Relaxed structures from a DFT study of the fcc Cu(111) / 1 atomic plane of bcc W(110) / fcc Cu(111) junction

They can include metastable forms and reference structures, such as a clean host or a free molecule. Learned potentials proposed many of the starting structures, and made any amorphous part.

The stack (Cu90W7), relaxed in r2SCAN under constraints:
97
Lattice="4.4134 0 0 -2.2067 11.2823 0 0 0 34" pbc="T T F"
Cu 2.846 0 6.5
Cu 0.639 1.254 6.5
Cu 2.846 2.507 6.5
Cu 0.639 3.761 6.5
Cu 2.846 5.014 6.5
Cu 0.639 6.268 6.5
Cu 2.846 7.522 6.5
Cu 0.639 8.775 6.5
Cu -1.567 10.029 6.5
Cu 1.394 0 8.565
Cu 3.601 1.254 8.565
Cu 1.394 2.507 8.565
Cu 3.601 3.761 8.565
Cu 1.394 5.014 8.565
Cu -0.812 6.268 8.565
Cu 1.394 7.522 8.565
Cu -0.812 8.775 8.565
Cu 1.394 10.029 8.565
Cu 4.347 0.007 10.622
Cu 2.128 1.263 10.634
Cu -0.084 2.515 10.635
Cu 2.131 3.769 10.629
Cu -0.064 5.026 10.616
Cu 2.151 6.281 10.61
Cu -0.054 7.531 10.611
Cu 2.153 8.779 10.61
Cu -0.056 10.032 10.611
Cu 0.62 1.262 12.709
Cu 2.816 2.517 12.72
Cu 0.635 3.775 12.696
Cu 2.894 5.041 12.672
Cu 0.727 6.297 12.668
Cu -1.463 7.537 12.687
Cu 0.74 8.772 12.679
Cu -1.492 10.018 12.666
Cu 0.665 11.28 12.681
Cu 1.347 0.012 14.731
Cu 1.409 5.021 14.71
Cu -0.652 6.265 14.745
Cu 1.497 10.054 14.719
Cu 3.428 1.255 14.817
Cu 1.186 2.527 14.848
Cu 3.473 3.786 14.777
Cu 1.637 7.527 14.816
Cu -0.596 8.806 14.789
W 0.408 0.985 17.006
W 2.635 2.604 17.013
W 0.364 4.216 17.009
W 2.464 5.819 16.981
W 0.199 7.432 16.979
W 2.432 9.05 16.986
W 0.318 10.659 16.996
Cu 1.65 7.483 19.142
Cu 3.425 1.204 19.197
Cu 1.2 2.485 19.178
Cu -0.63 6.222 19.207
Cu -0.601 8.754 19.181
Cu 3.496 3.743 19.252
Cu 1.437 4.987 19.279
Cu 1.476 9.995 19.265
Cu -0.879 11.237 19.27
Cu 2.093 1.236 21.31
Cu -0.115 2.471 21.305
Cu 2.109 3.712 21.324
Cu -0.056 4.969 21.318
Cu 2.202 6.235 21.294
Cu 0.018 7.492 21.271
Cu 2.212 8.747 21.284
Cu -0.042 10.012 21.312
Cu 2.117 11.273 21.325
Cu 0.68 1.23 23.381
Cu 2.888 2.478 23.38
Cu 0.683 3.728 23.381
Cu 2.899 4.983 23.374
Cu 0.704 6.24 23.361
Cu 2.917 7.494 23.356
Cu 0.705 8.746 23.358
Cu -1.514 10.003 23.37
Cu 0.682 11.26 23.38
Cu 3.646 1.234 25.426
Cu 1.439 2.488 25.426
Cu 3.646 3.742 25.426
Cu 1.439 4.995 25.426
Cu -0.768 6.249 25.426
Cu 1.439 7.502 25.426
Cu -0.768 8.756 25.426
Cu 1.439 10.009 25.426
Cu -0.768 11.263 25.426
Cu 2.194 1.234 27.491
Cu -0.013 2.488 27.491
Cu 2.194 3.742 27.491
Cu -0.013 4.995 27.491
Cu 2.194 6.249 27.491
Cu -0.013 7.502 27.491
Cu 2.194 8.756 27.491
Cu -0.013 10.009 27.491
Cu 2.194 11.263 27.491

The stack (Cu90W7), relaxed in r2SCAN under constraints:
97
Lattice="4.4134 0 0 -2.2067 11.2823 0 0 0 34" pbc="T T F"
Cu 2.846 0 6.5
Cu 0.639 1.254 6.5
Cu 2.846 2.507 6.5
Cu 0.639 3.761 6.5
Cu 2.846 5.014 6.5
Cu 0.639 6.268 6.5
Cu 2.846 7.522 6.5
Cu 0.639 8.775 6.5
Cu -1.567 10.029 6.5
Cu 1.394 0 8.565
Cu 3.601 1.254 8.565
Cu 1.394 2.507 8.565
Cu 3.601 3.761 8.565
Cu 1.394 5.014 8.565
Cu -0.812 6.268 8.565
Cu 1.394 7.522 8.565
Cu -0.812 8.775 8.565
Cu 1.394 10.029 8.565
Cu 4.361 0.005 10.613
Cu 2.151 1.259 10.613
Cu -0.066 2.517 10.624
Cu 2.13 3.773 10.633
Cu -0.079 5.026 10.633
Cu 2.136 6.281 10.625
Cu -0.059 7.538 10.614
Cu 2.152 8.793 10.612
Cu -0.054 10.04 10.615
Cu 2.946 -0.001 12.682
Cu 0.711 1.248 12.668
Cu 2.867 2.512 12.683
Cu 0.62 3.776 12.707
Cu 2.824 5.032 12.71
Cu 0.653 6.294 12.687
Cu 2.91 7.559 12.667
Cu 0.735 8.809 12.678
Cu -1.46 10.046 12.699
Cu 3.684 1.287 14.715
Cu 1.326 2.527 14.737
Cu -0.901 6.297 14.748
Cu 1.457 7.536 14.711
Cu 1.599 0.042 14.786
Cu 3.417 3.774 14.82
Cu 1.201 5.047 14.83
Cu -0.62 8.778 14.775
Cu 1.645 10.049 14.833
W 0.236 0.358 16.996
W 2.544 1.965 16.995
W 0.422 3.578 16.995
W 2.637 5.198 16.996
W 0.352 6.809 16.996
W 2.451 8.411 16.996
W 0.197 10.025 16.996
Cu 1.596 0.039 19.208
Cu 3.414 3.77 19.17
Cu 1.199 5.044 19.161
Cu -0.902 6.295 19.244
Cu -0.621 8.775 19.216
Cu 1.643 10.046 19.16
Cu 3.68 1.283 19.277
Cu 1.322 2.523 19.253
Cu 1.456 7.533 19.281
Cu 0.706 1.244 21.324
Cu 2.862 2.508 21.308
Cu 0.616 3.773 21.284
Cu 2.82 5.028 21.281
Cu 0.649 6.29 21.305
Cu 2.906 7.555 21.325
Cu 0.731 8.806 21.314
Cu -1.464 10.042 21.293
Cu 0.735 11.278 21.31
Cu 4.355 0.002 23.379
Cu 2.145 1.255 23.378
Cu -0.072 2.513 23.368
Cu 2.124 3.769 23.359
Cu -0.085 5.023 23.358
Cu 2.131 6.278 23.367
Cu -0.065 7.534 23.378
Cu 2.147 8.789 23.38
Cu -0.06 10.036 23.377
Cu 3.594 1.25 25.427
Cu 1.387 2.503 25.427
Cu 3.594 3.757 25.427
Cu 1.387 5.01 25.427
Cu -0.82 6.264 25.427
Cu 1.387 7.517 25.427
Cu -0.82 8.771 25.427
Cu 1.387 10.025 25.427
Cu -0.82 11.278 25.427
Cu 0.632 1.25 27.492
Cu 2.839 2.503 27.492
Cu 0.632 3.757 27.492
Cu 2.839 5.01 27.492
Cu 0.632 6.264 27.492
Cu 2.839 7.517 27.492
Cu 0.632 8.771 27.492
Cu -1.575 10.025 27.492
Cu 0.632 11.278 27.492

The stack (Cu90W7), relaxed in r2SCAN under constraints:
97
Lattice="4.4134 0 0 -2.2067 11.2823 0 0 0 34" pbc="T T F"
Cu 2.846 0 6.5
Cu 0.639 1.254 6.5
Cu 2.846 2.507 6.5
Cu 0.639 3.761 6.5
Cu 2.846 5.014 6.5
Cu 0.639 6.268 6.5
Cu 2.846 7.522 6.5
Cu 0.639 8.775 6.5
Cu -1.567 10.029 6.5
Cu 1.394 0 8.565
Cu 3.601 1.254 8.565
Cu 1.394 2.507 8.565
Cu 3.601 3.761 8.565
Cu 1.394 5.014 8.565
Cu -0.812 6.268 8.565
Cu 1.394 7.522 8.565
Cu -0.812 8.775 8.565
Cu 1.394 10.029 8.565
Cu 4.352 0.02 10.619
Cu 2.153 1.277 10.612
Cu -0.054 2.526 10.615
Cu 2.156 3.773 10.614
Cu -0.053 5.027 10.613
Cu 2.142 6.283 10.624
Cu -0.076 7.541 10.637
Cu 2.125 8.794 10.639
Cu -0.075 10.047 10.635
Cu 2.898 0.046 12.677
Cu 0.73 1.301 12.671
Cu 2.953 2.542 12.697
Cu 0.743 3.776 12.686
Cu 2.928 5.023 12.67
Cu 0.67 6.285 12.685
Cu 2.83 7.55 12.71
Cu 0.613 8.805 12.729
Cu -1.568 10.062 12.709
Cu 1.416 0.039 14.722
Cu 1.512 5.065 14.724
Cu -0.853 6.313 14.732
Cu 3.763 1.279 14.751
Cu 1.641 2.535 14.824
Cu -0.58 3.817 14.808
Cu 1.234 7.545 14.821
Cu 1.268 10.081 14.795
Cu -1.017 8.816 14.863
W 2.509 0.803 17.01
W 0.218 2.412 17.002
W 2.424 4.03 16.982
W 0.295 5.642 16.988
W 2.603 7.249 17.036
W 0.445 8.867 17.021
W -1.801 10.482 17.004
Cu 1.638 2.659 19.175
Cu -0.543 3.935 19.157
Cu 1.58 5.192 19.228
Cu -0.995 8.935 19.183
Cu 1.245 10.214 19.215
Cu 1.356 0.172 19.287
Cu 3.718 1.415 19.272
Cu -0.766 6.424 19.297
Cu 1.29 7.674 19.257
Cu 4.349 0.157 21.345
Cu 2.191 1.418 21.322
Cu 0.03 2.683 21.294
Cu 2.246 3.937 21.284
Cu 0.013 5.195 21.315
Cu 2.164 6.463 21.334
Cu -0.081 7.717 21.34
Cu 2.112 8.958 21.316
Cu -0.089 10.192 21.327
Cu 2.914 0.183 23.399
Cu 0.719 1.44 23.387
Cu 2.938 2.695 23.373
Cu 0.734 3.946 23.374
Cu 2.93 5.201 23.379
Cu 0.711 6.459 23.394
Cu -1.504 7.715 23.399
Cu 0.705 8.966 23.398
Cu -1.501 10.212 23.399
Cu 1.464 0.205 25.448
Cu 3.671 1.459 25.448
Cu 1.464 2.712 25.448
Cu -0.742 3.966 25.448
Cu 1.464 5.219 25.448
Cu -0.742 6.473 25.448
Cu 1.464 7.726 25.448
Cu -0.742 8.98 25.448
Cu 1.464 10.234 25.448
Cu 0.012 0.205 27.513
Cu 2.219 1.459 27.513
Cu 0.012 2.712 27.513
Cu 2.219 3.966 27.513
Cu 0.012 5.219 27.513
Cu 2.219 6.473 27.513
Cu 0.012 7.726 27.513
Cu 2.219 8.98 27.513
Cu 0.012 10.234 27.513

The stack (Cu88W7), relaxed in r2SCAN under constraints:
95
Lattice="4.4134 0 0 -2.2067 11.2823 0 0 0 34" pbc="T T F"
Cu 2.846 0 6.5
Cu 0.639 1.254 6.5
Cu 2.846 2.507 6.5
Cu 0.639 3.761 6.5
Cu 2.846 5.014 6.5
Cu 0.639 6.268 6.5
Cu 2.846 7.522 6.5
Cu 0.639 8.775 6.5
Cu -1.567 10.029 6.5
Cu 1.394 0 8.565
Cu 3.601 1.254 8.565
Cu 1.394 2.507 8.565
Cu 3.601 3.761 8.565
Cu 1.394 5.014 8.565
Cu -0.812 6.268 8.565
Cu 1.394 7.522 8.565
Cu -0.812 8.775 8.565
Cu 1.394 10.029 8.565
Cu 4.381 0.018 10.626
Cu 2.178 1.257 10.631
Cu -0.04 2.5 10.616
Cu 2.142 3.754 10.609
Cu -0.099 5.019 10.619
Cu 2.086 6.277 10.625
Cu -0.11 7.532 10.621
Cu 2.13 8.795 10.609
Cu -0.048 10.054 10.609
Cu 0.665 3.784 12.648
Cu 0.622 8.78 12.645
Cu 3.017 0.003 12.72
Cu 0.823 1.274 12.732
Cu 2.974 2.535 12.686
Cu 2.757 5.031 12.677
Cu 0.482 6.282 12.736
Cu 2.722 7.53 12.699
Cu -1.472 10.028 12.664
Cu 1.692 2.946 14.733
Cu -0.431 4.544 14.728
Cu 1.85 6.202 14.732
Cu -0.403 7.885 14.729
Cu 1.701 9.522 14.724
Cu -0.557 11.086 14.743
Cu 3.857 1.375 14.752
W -0.496 6.219 16.727
W 1.719 7.845 16.741
W 1.808 1.386 16.802
W -0.424 2.992 16.813
W 1.734 4.598 16.775
W -0.449 9.457 16.803
W 1.799 11.061 16.812
Cu 0.909 6.31 18.92
Cu -1.327 7.575 18.941
Cu 2.672 0.038 19.015
Cu 0.437 1.307 18.996
Cu 2.722 2.564 19.039
Cu 3.035 5.054 18.983
Cu 0.757 8.82 19.026
Cu 0.673 3.812 19.058
Cu -1.617 10.069 19.062
Cu 1.333 0.063 21.113
Cu 3.533 1.3 21.108
Cu 1.346 2.541 21.118
Cu 3.598 3.796 21.101
Cu 1.447 5.062 21.074
Cu -0.734 6.319 21.053
Cu 1.465 7.572 21.061
Cu -0.786 8.834 21.085
Cu 1.365 10.097 21.112
Cu -0.052 5.067 23.145
Cu 2.163 6.32 23.14
Cu -0.048 7.572 23.141
Cu 4.333 0.054 23.173
Cu 2.127 1.304 23.174
Cu -0.077 2.555 23.171
Cu 2.141 3.811 23.16
Cu 2.146 8.827 23.151
Cu -0.075 10.082 23.166
Cu 2.888 0.061 25.214
Cu 0.682 1.314 25.214
Cu 2.888 2.568 25.214
Cu 0.682 3.822 25.214
Cu 2.888 5.075 25.214
Cu 0.682 6.329 25.214
Cu 2.888 7.582 25.214
Cu 0.682 8.836 25.214
Cu -1.525 10.09 25.214
Cu 1.437 0.061 27.279
Cu 3.643 1.314 27.279
Cu 1.437 2.568 27.279
Cu 3.643 3.822 27.279
Cu 1.437 5.075 27.279
Cu -0.77 6.329 27.279
Cu 1.437 7.582 27.279
Cu -0.77 8.836 27.279
Cu 1.437 10.09 27.279

The stack (Cu89W7), relaxed in r2SCAN under constraints:
96
Lattice="4.4134 0 0 -2.2067 11.2823 0 0 0 34" pbc="T T F"
Cu 2.846 0 6.5
Cu 0.639 1.254 6.5
Cu 2.846 2.507 6.5
Cu 0.639 3.761 6.5
Cu 2.846 5.014 6.5
Cu 0.639 6.268 6.5
Cu 2.846 7.522 6.5
Cu 0.639 8.775 6.5
Cu -1.567 10.029 6.5
Cu 1.394 0 8.565
Cu 3.601 1.254 8.565
Cu 1.394 2.507 8.565
Cu 3.601 3.761 8.565
Cu 1.394 5.014 8.565
Cu -0.812 6.268 8.565
Cu 1.394 7.522 8.565
Cu -0.812 8.775 8.565
Cu 1.394 10.029 8.565
Cu 4.36 0.029 10.624
Cu 2.144 1.283 10.633
Cu -0.062 2.526 10.632
Cu 2.157 3.779 10.619
Cu -0.058 5.035 10.611
Cu 2.147 6.28 10.615
Cu -0.054 7.529 10.614
Cu 2.155 8.791 10.615
Cu -0.052 10.052 10.62
Cu 2.893 0.06 12.684
Cu 0.706 1.326 12.745
Cu 2.921 2.581 12.744
Cu 0.723 3.806 12.654
Cu 2.942 5.033 12.693
Cu 0.722 6.258 12.709
Cu 2.903 7.511 12.667
Cu 0.676 8.773 12.658
Cu -1.537 10.072 12.673
Cu -1.093 8.789 14.7
Cu 0.855 10.028 14.738
Cu 0.592 0.041 14.845
Cu 2.607 1.326 14.83
Cu 0.169 2.778 14.799
Cu 1.595 4.811 14.782
Cu -0.756 6.24 14.79
Cu 1.323 7.514 14.757
W 2.028 3.006 16.8
W -0.21 4.596 16.8
W 2.033 6.219 16.944
W 2.143 9.439 16.93
W -0.128 1.385 16.989
W -0.113 7.832 16.96
W -0.059 11.048 16.977
Cu 3.412 3.277 19.035
Cu 1.232 4.544 19.008
Cu -1.029 5.802 19.103
Cu 0.782 9.548 19.142
Cu 3.128 0.779 19.231
Cu 1.109 2.044 19.156
Cu 1.016 7.056 19.218
Cu -1.344 8.297 19.196
Cu -1.409 10.817 19.157
Cu 3.976 2.051 21.212
Cu 1.815 3.31 21.183
Cu -0.383 4.554 21.171
Cu 1.8 5.806 21.198
Cu -0.466 7.076 21.246
Cu 1.708 0.784 21.26
Cu 1.697 8.335 21.268
Cu -0.53 9.579 21.253
Cu 1.683 10.814 21.268
Cu 0.282 0.814 23.308
Cu 2.507 2.068 23.287
Cu 0.313 3.32 23.274
Cu 2.523 4.57 23.273
Cu 0.307 5.82 23.279
Cu 2.496 7.075 23.3
Cu 0.278 8.335 23.315
Cu 2.485 9.587 23.32
Cu 0.276 10.839 23.319
Cu 3.255 0.833 25.355
Cu 1.048 2.086 25.355
Cu 3.255 3.34 25.355
Cu 1.048 4.593 25.355
Cu 3.255 5.847 25.355
Cu 1.048 7.1 25.355
Cu -1.159 8.354 25.355
Cu 1.048 9.608 25.355
Cu -1.159 10.861 25.355
Cu 1.803 0.833 27.42
Cu -0.404 2.086 27.42
Cu 1.803 3.34 27.42
Cu -0.404 4.593 27.42
Cu 1.803 5.847 27.42
Cu -0.404 7.1 27.42
Cu 1.803 8.354 27.42
Cu -0.404 9.608 27.42
Cu 1.803 10.861 27.42

One of the parted halves (Cu45W7), relaxed in r2SCAN with the first 18 atoms held:
52
Lattice="4.4134 0 0 -2.2067 11.2823 0 0 0 34" pbc="T T F"
Cu 2.846 0 6.5
Cu 0.639 1.254 6.5
Cu 2.846 2.507 6.5
Cu 0.639 3.761 6.5
Cu 2.846 5.014 6.5
Cu 0.639 6.268 6.5
Cu 2.846 7.522 6.5
Cu 0.639 8.775 6.5
Cu -1.567 10.029 6.5
Cu 1.394 0 8.565
Cu 3.601 1.254 8.565
Cu 1.394 2.507 8.565
Cu 3.601 3.761 8.565
Cu 1.394 5.014 8.565
Cu -0.812 6.268 8.565
Cu 1.394 7.522 8.565
Cu -0.812 8.775 8.565
Cu 1.394 10.029 8.565
Cu 4.353 0.012 10.622
Cu 2.135 1.267 10.635
Cu -0.076 2.521 10.635
Cu 2.137 3.774 10.632
Cu -0.058 5.028 10.618
Cu 2.156 6.285 10.612
Cu -0.054 7.537 10.613
Cu 2.153 8.783 10.613
Cu -0.05 10.038 10.613
Cu 2.895 0.004 12.682
Cu 0.64 1.27 12.705
Cu 2.837 2.521 12.724
Cu 0.651 3.777 12.703
Cu 2.907 5.043 12.675
Cu 0.732 6.301 12.664
Cu -1.464 7.543 12.697
Cu 0.742 8.777 12.69
Cu -1.478 10.023 12.66
Cu 1.381 0.026 14.712
Cu 1.417 5.03 14.706
Cu -0.66 6.28 14.747
Cu 1.523 10.056 14.722
Cu 3.488 1.262 14.826
Cu 3.507 3.789 14.798
Cu 1.606 7.533 14.837
Cu -0.609 8.814 14.82
Cu 1.254 2.529 14.863
W 0.317 10.63 16.932
W 0.465 0.985 16.996
W 2.712 2.576 17.031
W 0.432 4.168 16.978
W 2.486 5.809 16.95
W 0.166 7.418 17.004
W 2.398 8.997 16.995

One of the parted halves (Cu45), relaxed in r2SCAN with the first 18 atoms held:
45
Lattice="4.4134 0 0 -2.2067 11.2823 0 0 0 34" pbc="T T F"
Cu 3.646 1.234 25.426
Cu 1.439 2.488 25.426
Cu 3.646 3.742 25.426
Cu 1.439 4.995 25.426
Cu -0.768 6.249 25.426
Cu 1.439 7.502 25.426
Cu -0.768 8.756 25.426
Cu 1.439 10.009 25.426
Cu -0.768 11.263 25.426
Cu 2.194 1.234 27.491
Cu -0.013 2.488 27.491
Cu 2.194 3.742 27.491
Cu -0.013 4.995 27.491
Cu 2.194 6.249 27.491
Cu -0.013 7.502 27.491
Cu 2.194 8.756 27.491
Cu -0.013 10.009 27.491
Cu 2.194 11.263 27.491
Cu 3.598 1.249 19.267
Cu 1.39 2.501 19.268
Cu 3.596 3.755 19.27
Cu 1.39 5.009 19.269
Cu -0.815 6.263 19.268
Cu 1.391 7.516 19.269
Cu -0.814 8.77 19.267
Cu 1.391 10.024 19.269
Cu -0.815 11.277 19.267
Cu 2.147 1.241 21.308
Cu -0.06 2.494 21.31
Cu 2.145 3.747 21.31
Cu -0.061 5.002 21.31
Cu 2.147 6.255 21.309
Cu -0.06 7.509 21.309
Cu 2.147 8.763 21.309
Cu -0.06 10.016 21.309
Cu 2.147 11.27 21.309
Cu 0.69 1.238 23.368
Cu 2.897 2.491 23.368
Cu 0.689 3.745 23.369
Cu 2.896 4.998 23.369
Cu 0.689 6.252 23.368
Cu 2.896 7.506 23.368
Cu 0.69 8.759 23.368
Cu -1.517 10.013 23.368
Cu 0.69 11.267 23.367
